Relaxed structures: Co3CuN

In Co3CuN, one N atom in 8 was replaced by B or C. All runs used one cell of 40 atoms, in which the atoms and the lattice relaxed.

Co3CuN (Pm-3m), spin-polarized, relaxed in r2SCAN+rVV10:
{"group": "Pm-3m", "cell": {"a": 3.712}, "sites": [["Co", "3c", 0, 0.5, 0.5], ["Cu", "1a", 0, 0, 0], ["N", "1b", 0.5, 0.5, 0.5]]}

B substituting for N in Co3CuN (Pm-3m), 1 in 8, spin-polarized, relaxed in r2SCAN:
{"group": "Pm-3m", "cell": {"a": 7.469}, "sites": [["B", "1a", 0, 0, 0], ["Co", "6e", 0, 0, 0.2524], ["Co", "6f", 0.2502, 0.5, 0.5], ["Co", "12h", 0, 0.2501, 0.5], ["Cu", "8g", 0.2484, 0.2484, 0.2484], ["N", "1b", 0.5, 0.5, 0.5], ["N", "3c", 0, 0.5, 0.5], ["N", "3d", 0, 0, 0.5]]}

B substituting for N in Co3CuN (Pm-3m), 1 in 8, spin-polarized, relaxed in PBEsol:
{"group": "Pm-3m", "cell": {"a": 7.374}, "sites": [["B", "1a", 0, 0, 0], ["Co", "6e", 0, 0, 0.2538], ["Co", "6f", 0.2498, 0.5, 0.5], ["Co", "12h", 0, 0.25, 0.5], ["Cu", "8g", 0.2488, 0.2488, 0.2488], ["N", "1b", 0.5, 0.5, 0.5], ["N", "3c", 0, 0.5, 0.5], ["N", "3d", 0, 0, 0.5]]}

B substituting for N in Co3CuN (Pm-3m), 1 in 8, spin-polarized, relaxed in r2SCAN+rVV10:
{"group": "Pm-3m", "cell": {"a": 7.445}, "sites": [["B", "1a", 0, 0, 0], ["Co", "6e", 0, 0, 0.2524], ["Co", "6f", 0.2502, 0.5, 0.5], ["Co", "12h", 0, 0.2501, 0.5], ["Cu", "8g", 0.2485, 0.2485, 0.2485], ["N", "1b", 0.5, 0.5, 0.5], ["N", "3c", 0, 0.5, 0.5], ["N", "3d", 0, 0, 0.5]]}

C substituting for N in Co3CuN (Pm-3m), 1 in 8, spin-polarized, relaxed in r2SCAN:
{"group": "Pm-3m", "cell": {"a": 7.454}, "sites": [["C", "1a", 0, 0, 0], ["Co", "6e", 0, 0, 0.2497], ["Co", "6f", 0.25, 0.5, 0.5], ["Co", "12h", 0, 0.2499, 0.5], ["Cu", "8g", 0.2495, 0.2495, 0.2495], ["N", "1b", 0.5, 0.5, 0.5], ["N", "3c", 0, 0.5, 0.5], ["N", "3d", 0, 0, 0.5]]}

C substituting for N in Co3CuN (Pm-3m), 1 in 8, spin-polarized, relaxed in PBEsol:
{"group": "Pm-3m", "cell": {"a": 7.36}, "sites": [["C", "1a", 0, 0, 0], ["Co", "6e", 0, 0, 0.2502], ["Co", "6f", 0.2499, 0.5, 0.5], ["Co", "12h", 0, 0.2498, 0.5], ["Cu", "8g", 0.2497, 0.2497, 0.2497], ["N", "1b", 0.5, 0.5, 0.5], ["N", "3c", 0, 0.5, 0.5], ["N", "3d", 0, 0, 0.5]]}

C substituting for N in Co3CuN (Pm-3m), 1 in 8, spin-polarized, relaxed in r2SCAN+rVV10:
{"group": "Pm-3m", "cell": {"a": 7.43}, "sites": [["C", "1a", 0, 0, 0], ["Co", "6e", 0, 0, 0.2497], ["Co", "6f", 0.2501, 0.5, 0.5], ["Co", "12h", 0, 0.2499, 0.5], ["Cu", "8g", 0.2495, 0.2495, 0.2495], ["N", "1b", 0.5, 0.5, 0.5], ["N", "3c", 0, 0.5, 0.5], ["N", "3d", 0, 0, 0.5]]}
